Relaxed point defects in PaCoB4 (Cmmm)

Each is one defect in a periodic cell, named by the atoms that it adds and removes. Nearby atoms may have rearranged, and its site needn't be the most stable one. Unless it was free, the lattice is the bulk crystal's, which may come from another functional.

One interstitial H atom (B16Co4HPa4), relaxed in PBE with the lattice free:
25
Lattice="-3.6532 -4.6837 -3.4563 -3.6532 4.6837 -3.4563 3.6564 4.6837 -3.4597" pbc="T T T"
B -2.744 4.681 -8.6
Co -4.866 -0.003 -6.858
Pa -0.02 1.895 -6.915
Pa -3.66 2.812 -6.912
Co -1.284 4.681 -6.915
Pa -0.02 7.467 -6.915
B -5.297 -1.457 -5.179
B -2.02 -1.456 -5.199
B -3.656 -0.85 -5.192
B -0.917 -0.003 -5.183
B -3.656 0.845 -5.192
B -5.297 1.451 -5.179
B -2.02 1.451 -5.199
B -1.641 3.204 -5.214
B 1.626 3.223 -5.188
B -0.01 3.836 -5.169
B -2.777 4.681 -5.22
B -0.01 5.526 -5.169
B 1.626 6.138 -5.188
B -1.641 6.158 -5.214
H -2.877 4.681 -3.831
Co -2.381 -0.003 -3.461
Pa -0.007 1.866 -3.455
Co 1.311 4.681 -3.471
B -0.953 -0.003 -1.787
